Relaxed point defects in AgMg2AlTe4 (I-42m)

Each is one defect in a periodic cell, named by the atoms that it adds and removes. Nearby atoms may have rearranged, and its site needn't be the most stable one. Unless it was free, the lattice is the bulk crystal's, which may come from another functional.

One interstitial Ag atom (Ag7Al6Mg12Te24, charge -1), loosely relaxed in r2SCAN+rVV10:
49
Lattice="3.2011 -9.6032 -6.2068 3.2011 9.6032 -6.2068 9.6032 -3.2011 6.2068" pbc="T T T"
Mg 6.535 -3.121 -9.276
Te 4.917 4.917 -7.774
Te 7.995 -4.885 -7.714
Te 4.897 -1.514 -7.703
Te 11.383 -1.431 -7.745
Te 7.946 1.54 -7.698
Al 6.394 -6.399 -6.286
Ag 9.646 -3.08 -6.341
Ag 3.334 3.189 -6.291
Al 6.42 0.004 -6.209
Ag 9.608 3.22 -6.18
Al 6.399 6.403 -6.198
Ag 3.198 -3.129 -6.145
Te 4.917 -4.867 -4.761
Te 7.944 -1.538 -4.752
Te 7.899 -7.874 -4.738
Te 11.294 -4.574 -4.678
Te 14.408 -1.514 -4.7
Te 4.884 1.5 -4.721
Te 11.284 1.549 -4.664
Te 7.953 4.938 -4.697
Te 4.925 8.011 -4.746
Mg 9.763 -6.295 -3.176
Mg 6.422 3.21 -3.172
Mg 6.449 -9.564 -3.105
Mg 3.26 -6.369 -3.13
Mg 6.454 -3.229 -3.148
Mg 3.132 0.039 -3.143
Mg 9.612 -0.024 -3.149
Mg 12.865 -3.079 -3.031
Mg 12.686 3.297 -2.978
Mg 9.699 6.31 -2.962
Te 4.633 -1.763 -1.651
Te 8.098 1.677 -1.659
Te 8.088 -4.752 -1.526
Te 11.11 -1.631 -1.452
Te 1.613 1.676 -1.513
Te 11.141 -8.04 -1.4
Te 10.92 4.522 -1.303
Ag 6.321 -0.079 -0.402
Ag 12.682 6.291 -0.144
Al 9.574 -3.198 -0.018
Al 9.65 -9.552 0.091
Al 9.178 2.764 0.608
Te 11.05 -4.717 1.523
Te 8.048 -1.734 1.52
Te 11.439 1.674 1.532
Ag 7.575 1.151 1.689
Mg 9.693 0.157 3.037

One interstitial Ag atom (Ag7Al6Mg12Te24, charge -3), relaxed in r2SCAN+rVV10:
49
Lattice="3.2011 -9.6032 -6.2068 3.2011 9.6032 -6.2068 9.6032 -3.2011 6.2068" pbc="T T T"
Mg 6.369 -3.186 -9.448
Mg 9.625 -0.069 -9.3
Mg 6.175 3.219 -9.325
Te 7.745 -4.916 -7.792
Te 4.979 -1.419 -7.82
Te 7.909 1.574 -7.747
Te 11.168 -1.613 -7.601
Te 4.789 4.785 -7.458
Al 6.032 -6.369 -6.353
Ag 9.414 -3.347 -6.216
Al 6.462 0.033 -6.223
Al 6.396 6.369 -6.164
Ag 3.507 -2.929 -6.113
Te 7.548 -7.891 -4.953
Te 14.372 -1.638 -4.85
Te 11.275 -4.898 -4.804
Te 11.12 1.488 -4.768
Te 4.842 7.967 -4.786
Te 7.87 -1.566 -4.675
Te 7.914 4.805 -4.707
Te 4.802 -4.851 -4.629
Te 4.851 1.398 -4.647
Mg 9.762 -6.843 -3.434
Mg 12.828 -3.173 -3.243
Mg 9.615 -0.045 -3.105
Mg 12.836 2.949 -3.148
Mg 6.323 3.186 -3.112
Mg 9.495 6.471 -3.123
Mg 6.389 -3.272 -2.999
Mg 3.136 -0.072 -2.971
Ag 9.555 -9.6 -2.859
Te 8.238 -4.984 -1.792
Te 1.425 1.823 -1.846
Te 11.164 4.709 -1.672
Te 11.124 -1.804 -1.536
Te 8.056 1.679 -1.525
Te 4.749 -1.696 -1.389
Te 11.398 -7.812 -1.335
Ag 6.445 -6.327 -0.116
Al 9.665 -3.533 -0.134
Al 9.64 3.267 -0.137
Ag 12.685 -0.168 0.131
Ag 7.068 0.705 0.866
Al 10.687 -8.517 1.154
Te 8.089 -2.027 1.229
Te 11.04 1.694 1.433
Te 11.175 -4.818 1.558
Mg 9.117 0.143 2.78
Ag 9.667 -3.201 5.986

One interstitial Ag atom (Ag7Al6Mg12Te24, charge -2, atomic moments summing to 0.4 μB), relaxed in r2SCAN+rVV10:
49
Lattice="3.2011 -9.6032 -6.2068 3.2011 9.6032 -6.2068 9.6032 -3.2011 6.2068" pbc="T T T"
Mg 6.555 -3.147 -9.278
Te 4.927 4.933 -7.783
Te 7.981 -4.894 -7.682
Te 4.909 -1.505 -7.733
Te 11.402 -1.419 -7.741
Te 7.953 1.541 -7.699
Ag 9.636 -3.054 -6.378
Ag 3.358 3.176 -6.342
Al 6.348 -6.407 -6.248
Ag 3.226 -3.106 -6.171
Al 6.419 0.002 -6.205
Ag 9.615 3.223 -6.165
Al 6.401 6.41 -6.189
Te 7.922 -7.888 -4.759
Te 4.882 -4.822 -4.753
Te 7.939 -1.555 -4.762
Te 11.266 -4.522 -4.685
Te 14.407 -1.516 -4.681
Te 4.869 1.501 -4.739
Te 7.943 4.93 -4.684
Te 4.931 8.021 -4.735
Te 11.276 1.532 -4.641
Mg 9.784 -6.301 -3.2
Mg 6.391 3.203 -3.159
Mg 6.474 -9.547 -3.109
Mg 3.27 -6.365 -3.129
Mg 6.454 -3.233 -3.136
Mg 9.595 -0.054 -3.131
Mg 3.122 0.045 -3.147
Mg 12.831 -3.069 -3.02
Mg 12.68 3.314 -2.985
Mg 9.721 6.313 -2.969
Te 8.088 1.674 -1.676
Te 4.63 -1.755 -1.646
Te 8.094 -4.782 -1.541
Te 1.584 1.68 -1.543
Te 11.157 -8.036 -1.388
Te 11.084 -1.65 -1.417
Te 10.931 4.535 -1.302
Ag 6.322 -0.07 -0.398
Ag 12.692 6.304 -0.144
Al 9.556 -3.244 0.023
Al 9.664 -9.541 0.104
Al 9.183 2.762 0.656
Te 11.083 -4.752 1.519
Te 8.021 -1.724 1.494
Te 11.5 1.641 1.519
Ag 7.565 1.143 1.7
Mg 9.694 0.166 2.998

One interstitial Ag atom (Ag17Al16Mg32Te64, atomic moments summing to 0.5 μB), relaxed in r2SCAN+rVV10:
129
Lattice="0 -12.8043 -12.4136 -12.8043 0 -12.4136 12.8043 0 -12.4136" pbc="T T T"
Te 1.514 -11.29 -32.565
Ag -3.212 -9.604 -31.021
Ag 3.056 -9.748 -30.861
Te -1.52 -11.291 -29.555
Te 4.907 -11.304 -29.512
Te 1.5 -7.896 -29.512
Mg 3.185 -12.8 -27.95
Mg -6.406 -9.605 -27.921
Mg 0.004 -9.617 -27.947
Mg 6.403 -9.611 -27.904
Mg -3.214 -6.407 -27.918
Mg 3.195 -6.4 -27.904
Te -4.721 -11.171 -26.362
Te -1.646 -8.087 -26.356
Te 1.675 -11.129 -26.334
Te 8.076 -11.145 -26.31
Te 4.718 -8.086 -26.314
Te 1.665 -4.723 -26.312
Al -3.105 -9.71 -24.904
Ag -6.402 -12.791 -24.799
Al 3.191 -9.612 -24.821
Ag -0.01 -6.404 -24.805
Ag 6.398 -6.403 -24.815
Ag -6.415 -6.413 -24.686
Te -4.633 -8.193 -23.376
Te -1.637 -11.175 -23.31
Te -8.072 -11.101 -23.314
Te 4.717 -11.131 -23.323
Te 11.122 -11.128 -23.332
Te 1.674 -8.083 -23.324
Te 8.079 -8.083 -23.331
Te -1.714 -4.741 -23.326
Te 4.721 -4.722 -23.33
Te 1.676 -1.678 -23.333
Ag -6.42 -6.417 -21.797
Mg -0.004 -9.603 -21.715
Mg 6.399 -9.605 -21.725
Mg -6.419 -9.549 -21.7
Mg -9.547 -6.42 -21.7
Mg -3.271 -6.399 -21.721
Mg 3.202 -6.404 -21.725
Mg 9.597 -6.405 -21.721
Mg -6.407 -3.276 -21.723
Mg -0.001 -3.226 -21.749
Mg 6.401 -3.205 -21.721
Te -1.513 -1.513 -20.166
Te -4.894 -11.273 -20.121
Te 1.523 -11.283 -20.114
Te 7.924 -11.284 -20.122
Te -1.546 -7.92 -20.135
Te 4.877 -7.928 -20.119
Te 11.274 -7.93 -20.115
Te 1.52 -4.881 -20.124
Te 7.921 -4.884 -20.115
Te 4.874 -1.531 -20.115
Te -4.806 -4.805 -19.952
Te -8.017 -8.019 -19.931
Ag -3.201 -9.606 -18.619
Ag 3.2 -9.605 -18.609
Al -6.408 -6.407 -18.555
Al -0.004 -6.418 -18.641
Al 6.397 -6.407 -18.618
Ag 3.198 -3.211 -18.608
Ag 9.595 -3.207 -18.603
Al -0.003 -0.002 -18.647
Ag -3.07 -3.069 -18.494
Te -1.525 -11.283 -17.12
Te 4.88 -11.282 -17.125
Te -4.868 -7.94 -17.094
Te 1.519 -7.928 -17.126
Te 7.919 -7.928 -17.117
Te -7.939 -4.867 -17.094
Te -1.519 -4.91 -17.12
Te 4.874 -4.886 -17.118
Te 11.271 -4.882 -17.113
Te -4.909 -1.516 -17.118
Te 1.511 -1.521 -17.142
Te 7.919 -1.534 -17.111
Mg 3.2 -12.801 -15.517
Mg 0.002 -9.606 -15.517
Mg -3.197 -6.404 -15.493
Mg 3.197 -6.409 -15.51
Mg -6.404 -3.195 -15.493
Mg -0.02 -3.199 -15.546
Mg 6.393 -3.214 -15.503
Mg 12.8 -3.202 -15.516
Mg -3.198 -0.017 -15.544
Mg 9.601 -0.004 -15.517
Te 1.625 -4.728 -13.95
Te 1.68 -11.124 -13.908
Te -1.668 -8.084 -13.901
Te 4.739 -8.064 -13.89
Te 8.045 -4.758 -13.884
Te -4.724 -4.724 -13.9
Te -8.079 -1.663 -13.899
Te -1.686 -1.686 -13.928
Te 11.117 -1.686 -13.91
Te 4.71 -1.646 -13.945
Al 3.086 -3.107 -12.496
Al -3.204 -9.607 -12.418
Al 3.206 -9.596 -12.415
Ag 0.002 -6.409 -12.383
Al -9.604 -3.197 -12.417
Al -3.199 -3.198 -12.406
Al 9.585 -3.216 -12.426
Ag -0.01 -0.005 -12.44
Ag 6.391 -0.014 -12.39
Ag 12.799 -0.002 -12.411
Te 4.606 -4.634 -10.967
Te 1.702 -8.071 -10.9
Te -1.681 -4.726 -10.907
Te -4.725 -1.678 -10.907
Te 8.057 -1.715 -10.911
Te 1.621 -1.638 -10.899
Mg -0.008 -9.588 -9.324
Mg -0.004 -3.209 -9.297
Mg -9.587 -0.006 -9.323
Mg -3.207 -0.001 -9.297
Mg 3.198 -0.009 -9.305
Mg 9.576 -0.003 -9.335
Te 1.532 -4.894 -7.709
Te -1.53 -1.53 -7.694
Te 4.883 -1.547 -7.722
Al -0.013 -6.393 -6.213
Ag 3.196 -3.2 -6.204
Al -6.395 -0.014 -6.212
Al -0.002 -0.002 -6.207
Al 6.386 -0.003 -6.227
Te 1.521 -1.524 -4.706
